Relaxed crystal structures

Mn2Pt5Zn (Pbam), relaxed in r2SCAN:
{"group": "Pbam", "cell": {"a": 5.476, "b": 10.893, "c": 3.951}, "sites": [["Mn", "4g", 0.2208, 0.1316, 0], ["Pt", "2b", 0, 0, 0.5], ["Pt", "4g", 0.2233, 0.384, 0], ["Pt", "4h", 0.031, 0.745, 0.5], ["Zn", "2d", 0, 0.5, 0.5]]}
